Relaxed structures from a DFT study of these cases:
- (cyclopentadienyl)trimethoxohafnium adsorbed on a full inhibitor layer of acetic acid (bound by AcOH + OH* → C2H3O2* + H2O; 3.4 per nm²) on amorphous SiO2 with 4.1 OH per nm²
- the reaction O-H* + HfCp(OMe)3 → O-Hf(C5H5)(OMe)2* + MeOH (HfCp(OMe)3 = (cyclopentadienyl)trimethoxohafnium) at a full inhibitor layer of acetic acid (bound by AcOH + OH* → C2H3O2* + H2O; 3.4 per nm²) on amorphous SiO2 with 4.1 OH per nm²
- the reaction [C2H3O2]* + HfCp(OMe)3 → OMe* + [C2H3O2]Hf(C5H5)(OMe)2 (HfCp(OMe)3 = (cyclopentadienyl)trimethoxohafnium) at a full inhibitor layer of acetic acid (bound by AcOH + OH* → C2H3O2* + H2O; 3.4 per nm²) on amorphous SiO2 with 4.1 OH per nm²
- (cyclopentadienyl)trimethoxohafnium adsorbed on a full inhibitor layer of acetic acid (bound by AcOH + OH* → C2H3O2* + H2O; 3.4 per nm²), less one molecule per cell, on amorphous SiO2 with 4.1 OH per nm²
- the reaction O-H* + HfCp(OMe)3 → O-Hf(C5H5)(OMe)2* + MeOH (HfCp(OMe)3 = (cyclopentadienyl)trimethoxohafnium) at a full inhibitor layer of acetic acid (bound by AcOH + OH* → C2H3O2* + H2O; 3.4 per nm²), less one molecule per cell, on amorphous SiO2 with 4.1 OH per nm²
- the reaction [C2H3O2]* + HfCp(OMe)3 → OMe* + [C2H3O2]Hf(C5H5)(OMe)2 (HfCp(OMe)3 = (cyclopentadienyl)trimethoxohafnium) at a full inhibitor layer of acetic acid (bound by AcOH + OH* → C2H3O2* + H2O; 3.4 per nm²), less one molecule per cell, on amorphous SiO2 with 4.1 OH per nm²

They can include metastable forms and reference structures, such as a clean host or a free molecule. Learned potentials proposed many of the starting structures, and made any amorphous part.

A slab (C8H20O64Si29), relaxed in r2SCAN+rVV10 with the first 34 atoms held:
121
Lattice="12.0481 0 0 -0.1842 12.0409 0 0 0 27.5" pbc="T T F"
H 6.495 8.504 6
H 1.397 2.37 6.221
H 5.891 4.253 6.189
H 11.44 11.547 6.235
O 0.269 11.591 6.618
O 0.771 2.226 6.933
O 8.161 3.645 7.092
H 10.633 4.226 7.212
Si 6.606 3.958 7.436
Si 6.571 8.685 7.449
Si 0.771 0.764 7.654
O 7.192 10.182 7.743
H 2.94 4.14 7.884
Si 9.444 3.98 8.027
O 5.941 2.668 8.148
O 7.549 7.546 8.092
O 5.076 8.57 8.086
O 2.237 0.405 8.21
O 6.488 5.182 8.481
O 9.145 0.083 8.704
O 11.695 0.874 8.784
O 9.067 5.368 8.81
O 3.884 10.753 8.875
O 9.703 2.679 8.951
Si 7.654 6.183 8.968
Si 7.948 10.878 9
Si 3.326 0.06 9.347
Si 10.2 1.178 9.301
Si 4.285 9.267 9.312
O 8.806 9.659 9.647
O 2.968 8.441 9.835
O 6.863 11.426 10.101
O 5.329 9.28 10.562
O 2.308 11.819 10.685
Si 3.004 4.298 9.328
O 3.001 5.892 9.475
O 4.47 1.164 9.662
Si 5.354 2.52 9.657
O 4.373 3.748 9.988
O 1.794 3.576 10.131
O 7.311 6.463 10.52
Si 2.844 7.025 10.586
O 6.538 2.643 10.767
O 10.34 1.101 10.905
Si 9.201 9.479 11.215
O 1.413 6.787 11.312
O 10.687 10.012 11.481
O 11.741 3.282 11.564
O 4.135 7.041 11.587
Si 1.312 3.317 11.66
O 9.01 7.969 11.739
Si 7.11 11.487 11.712
O 9.046 3.18 11.752
Si 10.459 2.372 11.919
Si 4.974 8.406 11.921
Si 7.602 2.465 11.969
Si 7.669 7.082 11.962
Si 2.005 0.295 12.13
O 7.908 0.883 12.073
O 8.197 10.379 12.092
O 1.969 1.925 12.209
O 0.32 11.823 12.355
O 6.41 7.963 12.523
O 1.758 4.571 12.61
O 5.881 11.258 12.745
Si 1.224 6.104 12.787
Si 11.414 10.611 12.791
O 3.995 9.256 12.887
O 7.97 5.929 13.039
O 0.231 9.366 13.348
O 2.748 11.623 13.257
O 10.73 1.824 13.403
O 11.76 6.076 13.395
O 7.065 2.862 13.451
O 1.968 7.228 13.714
O 10.368 11.255 13.873
Si 3.359 10.291 13.961
H 5.589 4.809 14.104
H 5.109 6.477 14.352
Si 1.151 8.488 14.354
Si 5.904 11.373 14.386
Si 10.265 0.716 14.475
Si 8.543 5.728 14.537
O 9.185 4.254 14.63
O 6.15 0.873 14.802
O 8.725 1.084 14.819
Si 7.353 1.942 14.769
C 5.197 5.508 14.846
O 9.707 6.833 14.85
Si 11.284 6.519 14.897
O 2.263 9.529 14.892
O 7.168 10.467 14.931
O 4.534 10.757 14.952
H 4.22 5.184 15.194
O 0.09 7.821 15.394
H 9.381 3.929 15.54
O 1.565 4.917 15.505
O 7.415 6.019 15.678
H 9.424 9.564 15.732
O 11.076 0.861 15.871
H 11.843 0.303 16.005
O 11.475 5.325 16.025
C 6.138 5.629 16
O 7.165 2.835 16.125
C 0.608 4.68 16.202
C 7.594 10.53 16.23
H 8.226 8.527 16.471
C 8.661 9.528 16.509
O 7.126 11.312 17.016
H 11.855 2.922 17.055
O 9.133 3.267 17.106
C 7.967 2.957 17.212
O 5.858 5.464 17.152
C 0.546 3.685 17.306
H 1.525 3.238 17.456
H 9.088 9.705 17.492
H 0.198 4.17 18.218
H 6.841 1.689 18.456
C 7.246 2.703 18.483
H 6.406 3.397 18.544
H 7.913 2.829 19.329

A slab (C16H34HfO67Si29), relaxed in r2SCAN+rVV10 with the first 34 atoms held:
147
Lattice="12.0481 0 0 -0.1842 12.0409 0 0 0 27.5" pbc="T T F"
H 6.495 8.504 6
H 1.397 2.37 6.221
H 5.891 4.253 6.189
H 11.44 11.547 6.235
O 0.269 11.591 6.618
O 0.771 2.226 6.933
O 8.161 3.645 7.092
H 10.633 4.226 7.212
Si 6.606 3.958 7.436
Si 6.571 8.685 7.449
Si 0.771 0.764 7.654
O 7.192 10.182 7.743
H 2.94 4.14 7.884
Si 9.444 3.98 8.027
O 5.941 2.668 8.148
O 7.549 7.546 8.092
O 5.076 8.57 8.086
O 2.237 0.405 8.21
O 6.488 5.182 8.481
O 9.145 0.083 8.704
O 11.695 0.874 8.784
O 9.067 5.368 8.81
O 3.884 10.753 8.875
O 9.703 2.679 8.951
Si 7.654 6.183 8.968
Si 7.948 10.878 9
Si 3.326 0.06 9.347
Si 10.2 1.178 9.301
Si 4.285 9.267 9.312
O 8.806 9.659 9.647
O 2.968 8.441 9.835
O 6.863 11.426 10.101
O 5.329 9.28 10.562
O 2.308 11.819 10.685
Si 3.017 4.305 9.328
O 3.029 5.899 9.471
O 4.47 1.164 9.663
Si 5.359 2.516 9.66
O 4.381 3.747 9.99
O 1.805 3.598 10.14
O 7.31 6.462 10.52
Si 2.845 7.025 10.586
O 6.54 2.636 10.775
O 10.338 1.1 10.905
Si 9.207 9.474 11.211
O 1.407 6.759 11.292
O 10.693 10.014 11.449
O 11.745 3.28 11.55
O 4.125 7.049 11.6
O 9.052 3.178 11.747
Si 1.312 3.327 11.66
O 9.015 7.963 11.74
Si 7.118 11.48 11.712
Si 10.465 2.367 11.923
Si 4.971 8.414 11.924
Si 7.613 2.459 11.971
Si 7.67 7.082 11.961
Si 1.999 0.305 12.125
O 7.914 0.877 12.078
O 8.192 10.362 12.087
O 1.98 1.94 12.22
O 0.303 11.867 12.327
O 6.409 7.961 12.522
O 1.739 4.571 12.639
Si 1.203 6.113 12.782
Si 11.4 10.646 12.758
O 5.892 11.251 12.75
O 4 9.274 12.888
O 7.964 5.923 13.039
O 0.266 9.423 13.287
O 2.737 11.635 13.258
O 10.746 1.842 13.409
O 11.737 6.07 13.393
O 7.094 2.858 13.461
O 1.937 7.26 13.683
O 10.312 11.266 13.794
Si 3.357 10.304 13.964
H 5.552 4.757 14.068
H 5.224 6.471 14.218
Si 1.135 8.538 14.318
Si 5.919 11.366 14.388
Si 10.322 0.708 14.494
Si 8.541 5.696 14.53
O 9.239 4.248 14.619
O 6.173 0.869 14.802
O 8.765 1.082 14.846
Si 7.392 1.924 14.771
C 5.198 5.525 14.76
H 2.829 3.138 14.88
Si 11.263 6.553 14.882
O 9.679 6.819 14.868
O 2.272 9.529 14.889
O 4.539 10.771 14.949
O 7.179 10.468 14.955
H 4.182 5.312 15.082
H 3.178 1.406 15.208
H 0.804 2.282 15.238
O 0.045 7.881 15.324
H 9.398 3.908 15.533
C 2.768 2.332 15.608
O 1.685 5.188 15.561
O 7.404 5.925 15.68
O 11.251 0.776 15.767
C 6.1 5.605 15.946
H 9.577 9.844 15.86
O 1.388 2.144 15.994
O 7.157 2.82 16.127
O 11.584 5.48 16.111
C 7.615 10.566 16.249
H 8.425 8.611 16.338
C 0.842 5.268 16.422
H 3.317 2.613 16.505
C 8.741 9.637 16.532
O 7.111 11.336 17.03
O 9.113 3.319 17.093
O 5.763 5.45 17.087
H 4.42 0.477 17.217
C 7.945 3.01 17.204
O -0.116 10.468 17.157
O 2.239 12.013 17.239
Hf 0.519 0.336 17.26
H 1.399 9.108 17.499
H 9.067 9.751 17.561
H 3.873 10.871 17.734
H 11.794 8.525 17.802
C 3.52 11.906 17.778
C 1.121 5.242 17.884
C 0.41 9.393 17.882
H 11.252 3.04 18.131
H 2.059 4.728 18.074
H 1.231 6.285 18.198
H 9.748 0.887 18.516
H 6.816 1.813 18.519
C 7.224 2.826 18.489
H 6.387 3.526 18.512
H 0.3 4.815 18.453
C 11.57 2.159 18.665
H 3.718 0.192 18.827
C 10.762 1.016 18.864
H 0.528 9.633 18.948
C 0.799 1.895 19.211
H 1.653 2.555 19.195
H 7.893 2.999 19.326
C 11.539 0.048 19.541
C 0.778 0.586 19.754
H 11.028 11.097 19.811
H 1.61 0.08 20.221

A slab (C15H30HfO66Si29), relaxed in r2SCAN+rVV10 with the first 34 atoms held:
141
Lattice="12.0481 0 0 -0.1842 12.0409 0 0 0 27.5" pbc="T T F"
H 6.495 8.504 6
H 1.397 2.37 6.221
H 5.891 4.253 6.189
H 11.44 11.547 6.235
O 0.269 11.591 6.618
O 0.771 2.226 6.933
O 8.161 3.645 7.092
H 10.633 4.226 7.212
Si 6.606 3.958 7.436
Si 6.571 8.685 7.449
Si 0.771 0.764 7.654
O 7.192 10.182 7.743
H 2.94 4.14 7.884
Si 9.444 3.98 8.027
O 5.941 2.668 8.148
O 7.549 7.546 8.092
O 5.076 8.57 8.086
O 2.237 0.405 8.21
O 6.488 5.182 8.481
O 9.145 0.083 8.704
O 11.695 0.874 8.784
O 9.067 5.368 8.81
O 3.884 10.753 8.875
O 9.703 2.679 8.951
Si 7.654 6.183 8.968
Si 7.948 10.878 9
Si 3.326 0.06 9.347
Si 10.2 1.178 9.301
Si 4.285 9.267 9.312
O 8.806 9.659 9.647
O 2.968 8.441 9.835
O 6.863 11.426 10.101
O 5.329 9.28 10.562
O 2.308 11.819 10.685
Si 3.009 4.299 9.328
O 3.02 5.894 9.469
O 4.473 1.162 9.662
Si 5.356 2.517 9.657
O 4.376 3.744 9.99
O 1.796 3.587 10.134
O 7.31 6.463 10.519
Si 2.844 7.023 10.581
O 6.545 2.641 10.764
O 10.336 1.099 10.907
Si 9.206 9.478 11.212
O 1.405 6.772 11.287
O 10.69 10.018 11.464
O 11.748 3.268 11.567
O 4.129 7.043 11.592
Si 1.317 3.319 11.663
O 9.014 7.966 11.739
Si 7.113 11.482 11.711
O 9.053 3.174 11.76
Si 10.466 2.36 11.934
Si 4.973 8.407 11.92
Si 7.609 2.462 11.965
Si 7.671 7.084 11.959
Si 2.004 0.303 12.13
O 7.906 0.879 12.076
O 8.191 10.366 12.09
O 1.992 1.934 12.212
O 0.309 11.857 12.339
O 6.41 7.96 12.522
O 1.751 4.577 12.615
O 5.886 11.253 12.75
Si 1.209 6.109 12.771
Si 11.401 10.645 12.773
O 4.005 9.265 12.886
O 7.969 5.924 13.033
O 0.243 9.415 13.324
O 2.743 11.624 13.256
O 10.735 1.828 13.423
O 7.062 2.861 13.446
O 11.738 6.071 13.373
O 1.939 7.254 13.68
O 10.316 11.267 13.818
Si 3.358 10.293 13.96
H 5.598 4.777 14.062
H 5.125 6.452 14.267
Si 1.137 8.521 14.329
Si 5.904 11.372 14.385
Si 10.279 0.711 14.498
Si 8.535 5.709 14.529
O 9.195 4.245 14.627
O 6.143 0.872 14.805
O 8.721 1.088 14.822
Si 7.353 1.936 14.76
C 5.192 5.492 14.782
Si 11.273 6.53 14.869
O 9.691 6.815 14.861
O 2.279 9.514 14.886
O 7.171 10.478 14.952
O 4.536 10.757 14.954
H 4.203 5.185 15.111
O 0.058 7.847 15.344
H 9.374 3.919 15.54
O 1.639 5.086 15.482
H 3.181 2.035 15.629
O 7.396 5.981 15.669
H 9.529 9.71 15.705
O 11.116 0.747 15.847
C 6.103 5.629 15.957
O 7.121 2.835 16.114
O 11.546 5.402 16.059
C 7.653 10.575 16.223
C 0.762 4.982 16.307
H 8.371 8.588 16.388
C 8.758 9.606 16.47
C 3.151 1.613 16.638
H 3.879 0.801 16.699
O 1.863 1.14 16.921
O 7.209 11.363 17.021
O 9.062 3.328 17.111
O 5.783 5.499 17.105
C 7.894 3.015 17.203
O 0.416 10.434 17.212
H 3.438 2.399 17.346
Hf 0.226 0.276 17.381
H 1.053 3.31 17.546
H 1.597 8.781 17.505
H 9.177 9.766 17.461
C 0.952 4.392 17.661
H -0.126 8.556 17.853
C 0.707 9.262 17.922
H 1.893 4.761 18.069
H 0.123 4.616 18.326
H 9.312 0.41 18.481
H 6.72 1.818 18.481
C 7.153 2.821 18.476
H 6.332 3.54 18.502
H 10.702 2.695 18.579
C 10.292 0.539 18.92
C 11.038 1.747 18.967
H 0.899 9.478 18.979
H 7.814 2.962 19.325
C 10.894 11.563 19.499
C 0.234 1.467 19.581
H 10.623 10.522 19.587
H 1.031 2.173 19.756
C 0.265 0.089 19.898
H 0.906 11.604 20.356

A slab (C16H34HfO67Si29), relaxed in r2SCAN+rVV10 with the first 34 atoms held:
147
Lattice="12.0481 0 0 -0.1842 12.0409 0 0 0 27.5" pbc="T T F"
H 6.495 8.504 6
H 1.397 2.37 6.221
H 5.891 4.253 6.189
H 11.44 11.547 6.235
O 0.269 11.591 6.618
O 0.771 2.226 6.933
O 8.161 3.645 7.092
H 10.633 4.226 7.212
Si 6.606 3.958 7.436
Si 6.571 8.685 7.449
Si 0.771 0.764 7.654
O 7.192 10.182 7.743
H 2.94 4.14 7.884
Si 9.444 3.98 8.027
O 5.941 2.668 8.148
O 7.549 7.546 8.092
O 5.076 8.57 8.086
O 2.237 0.405 8.21
O 6.488 5.182 8.481
O 9.145 0.083 8.704
O 11.695 0.874 8.784
O 9.067 5.368 8.81
O 3.884 10.753 8.875
O 9.703 2.679 8.951
Si 7.654 6.183 8.968
Si 7.948 10.878 9
Si 3.326 0.06 9.347
Si 10.2 1.178 9.301
Si 4.285 9.267 9.312
O 8.806 9.659 9.647
O 2.968 8.441 9.835
O 6.863 11.426 10.101
O 5.329 9.28 10.562
O 2.308 11.819 10.685
Si 3.009 4.3 9.333
O 3.018 5.895 9.473
O 4.476 1.162 9.664
Si 5.362 2.519 9.664
O 4.377 3.745 9.987
O 1.798 3.603 10.159
O 7.33 6.448 10.53
Si 2.86 7.025 10.587
O 6.55 2.662 10.778
O 10.315 1.066 10.901
Si 9.219 9.479 11.211
O 1.426 6.796 11.303
O 10.709 9.998 11.467
O 11.738 3.223 11.557
O 4.15 7.04 11.588
Si 1.308 3.307 11.679
O 9.031 7.965 11.735
Si 7.107 11.465 11.715
Si 10.478 2.298 11.938
O 9.064 3.152 11.854
Si 4.968 8.419 11.919
O 7.899 0.867 12.039
Si 7.585 2.438 12
Si 7.672 7.112 11.957
Si 2.004 0.291 12.134
O 8.213 10.374 12.092
O 1.988 1.923 12.217
O 0.308 11.841 12.315
O 6.433 8.029 12.475
O 1.675 4.571 12.652
Si 1.157 6.117 12.759
Si 11.452 10.595 12.772
O 5.89 11.239 12.763
O 3.975 9.246 12.886
O 7.905 6.005 13.104
O 11.666 6.154 13.293
O 0.328 9.369 13.273
O 2.72 11.597 13.267
O 10.74 1.767 13.423
O 7.085 2.817 13.496
H 9.258 3.844 13.634
O 1.911 7.153 13.772
O 10.409 11.199 13.869
Si 3.331 10.266 13.974
H 5.508 6.352 14.08
Si 1.125 8.468 14.365
Si 5.888 11.346 14.407
Si 10.263 0.64 14.491
O 9.205 4.205 14.53
Si 8.53 5.668 14.553
O 8.682 0.945 14.708
O 6.121 0.839 14.849
Si 7.358 1.871 14.807
Si 11.284 6.477 14.865
H 6.011 7.832 14.93
O 2.266 9.473 14.915
H 2.888 2.185 14.987
O 4.554 4.107 15.005
O 9.68 6.731 14.975
C 5.481 6.881 15.029
O 7.131 10.408 14.959
O 4.514 10.729 14.955
H 1.557 3.341 15.306
H 4.448 7.068 15.301
O -0.03 7.868 15.332
C 2.535 2.983 15.636
C 3.515 4.127 15.645
O 11.809 5.213 15.7
H 9.444 9.55 15.7
O 7.427 5.688 15.773
O 11.047 0.738 15.889
C 6.173 6.057 16.048
O 7.298 2.721 16.203
C 7.618 10.511 16.234
O 3.139 5.143 16.395
H 10.627 1.377 16.491
H 8.272 8.515 16.492
C 8.7 9.52 16.496
H 2.409 2.603 16.653
O 7.191 11.319 17.017
O 9.336 2.502 17.149
C 11.66 4.971 17.094
O 5.723 5.755 17.141
C 8.166 2.786 17.236
H 11.873 3.918 17.269
H 10.634 5.169 17.419
H 3.519 9.744 17.43
H 9.156 9.719 17.461
H 0.316 5.59 17.654
O 1.957 7.391 17.7
H 1.056 9.239 17.674
O 4.653 8.057 17.815
Hf 3.605 6.394 17.935
H 5.166 10.038 18.019
H 0.001 7.885 18.096
C 4.295 9.384 18.114
C 1.015 8.285 18.21
H 6.916 4.147 18.275
C 7.5 3.251 18.485
H 6.807 2.471 18.809
H 4.583 3.551 18.945
H 3.912 9.478 19.14
H 1.949 3.962 19.182
H 8.239 3.426 19.26
H 1.188 8.488 19.275
C 4.118 4.402 19.419
C 2.727 4.619 19.541
C 4.786 5.52 19.972
H 5.854 5.677 19.996
C 2.535 5.873 20.163
H 1.582 6.334 20.377
C 3.808 6.431 20.432
H 4 7.392 20.887

A slab (C7H20O63Si29), relaxed in r2SCAN+rVV10 with the first 34 atoms held:
119
Lattice="12.0481 0 0 -0.1842 12.0409 0 0 0 27.5" pbc="T T F"
H 6.495 8.504 6
H 1.397 2.37 6.221
H 5.891 4.253 6.189
H 11.44 11.547 6.235
O 0.269 11.591 6.618
O 0.771 2.226 6.933
O 8.161 3.645 7.092
H 10.633 4.226 7.212
Si 6.606 3.958 7.436
Si 6.571 8.685 7.449
Si 0.771 0.764 7.654
O 7.192 10.182 7.743
H 2.94 4.14 7.884
Si 9.444 3.98 8.027
O 5.941 2.668 8.148
O 7.549 7.546 8.092
O 5.076 8.57 8.086
O 2.237 0.405 8.21
O 6.488 5.182 8.481
O 9.145 0.083 8.704
O 11.695 0.874 8.784
O 9.067 5.368 8.81
O 3.884 10.753 8.875
O 9.703 2.679 8.951
Si 7.654 6.183 8.968
Si 7.948 10.878 9
Si 3.326 0.06 9.347
Si 10.2 1.178 9.301
Si 4.285 9.267 9.312
O 8.806 9.659 9.647
O 2.968 8.441 9.835
O 6.863 11.426 10.101
O 5.329 9.28 10.562
O 2.308 11.819 10.685
Si 3 4.298 9.33
O 3.003 5.893 9.471
O 4.471 1.164 9.661
Si 5.352 2.521 9.657
O 4.368 3.747 9.987
O 1.79 3.593 10.148
O 7.307 6.462 10.52
Si 2.852 7.025 10.581
O 6.532 2.656 10.771
O 10.335 1.092 10.903
Si 9.202 9.478 11.216
O 1.416 6.799 11.302
O 10.691 9.998 11.482
O 11.733 3.268 11.566
O 4.138 7.038 11.586
Si 1.301 3.31 11.671
O 9.006 7.967 11.74
Si 7.106 11.482 11.713
O 9.044 3.171 11.752
Si 10.453 2.355 11.927
Si 4.971 8.408 11.921
Si 7.599 2.462 11.967
Si 7.665 7.084 11.961
Si 2.002 0.289 12.133
O 7.899 0.882 12.053
O 8.197 10.378 12.093
O 1.971 1.922 12.214
O 0.316 11.817 12.332
O 6.407 7.965 12.523
O 1.721 4.571 12.636
Si 1.184 6.109 12.757
Si 11.435 10.593 12.786
O 5.882 11.258 12.755
O 3.988 9.25 12.886
O 7.954 5.931 13.042
O 11.713 6.109 13.336
O 0.277 9.346 13.303
O 2.736 11.607 13.258
O 10.731 1.795 13.403
O 7.064 2.844 13.458
O 1.938 7.161 13.757
O 10.399 11.221 13.879
Si 3.347 10.278 13.967
H 5.627 4.71 14.071
H 5.248 6.418 14.192
Si 1.141 8.469 14.358
Si 5.894 11.367 14.397
Si 10.275 0.675 14.473
O 9.232 4.212 14.51
Si 8.564 5.68 14.514
O 8.703 0.997 14.74
C 5.247 5.478 14.746
O 6.133 0.869 14.826
Si 7.369 1.898 14.756
Si 11.292 6.487 14.878
O 9.701 6.787 14.882
O 2.271 9.487 14.895
O 7.146 10.449 14.945
O 4.523 10.749 14.954
H 4.236 5.239 15.062
H 9.62 3.882 15.339
O 0.048 7.83 15.378
O 7.448 5.869 15.694
H 9.441 9.55 15.703
O 11.693 5.24 15.823
O 11.084 0.776 15.863
C 6.128 5.612 15.946
O 7.27 2.79 16.136
C 7.632 10.536 16.222
H 8.231 8.517 16.432
H 10.777 1.469 16.46
C 8.68 9.511 16.482
O 9.36 2.944 16.942
O 7.227 11.358 17.003
C 8.159 2.925 17.139
O 5.76 5.548 17.085
C 11.778 5.32 17.248
H 0.449 6.084 17.548
H 9.121 9.672 17.461
H 0.058 4.348 17.611
H 10.801 5.547 17.683
H 6.868 3.973 18.421
C 7.506 3.087 18.461
H 6.856 2.229 18.643
H 8.253 3.181 19.243

A molecule (C9H14HfO4), relaxed in r2SCAN+rVV10:
28
C9H14HfO4
C -2.89 0.679 -2.358
C -1.715 0.512 -1.453
O -1.75 0.91 -0.249
O -0.657 -0.058 -1.868
H -3.419 -0.275 -2.413
H -2.556 0.926 -3.364
H -3.57 1.435 -1.974
Hf 0.36 0.215 0.1
C -0.721 -1.27 1.828
C -0.752 -1.998 0.615
C 0.58 -2.29 0.241
C 1.437 -1.726 1.214
C 0.632 -1.098 2.197
H -1.579 -0.873 2.35
H -1.638 -2.267 0.06
H 0.888 -2.808 -0.654
H 2.516 -1.747 1.198
H 0.992 -0.556 3.058
C -0.057 2.578 2.181
O 0.525 1.8 1.18
H 0.471 3.532 2.269
H -1.109 2.784 1.955
H -0.007 2.071 3.153
C 2.83 -0.114 -1.885
O 1.976 0.422 -0.924
H 3.645 0.585 -2.098
H 2.293 -0.312 -2.82
H 3.273 -1.057 -1.538
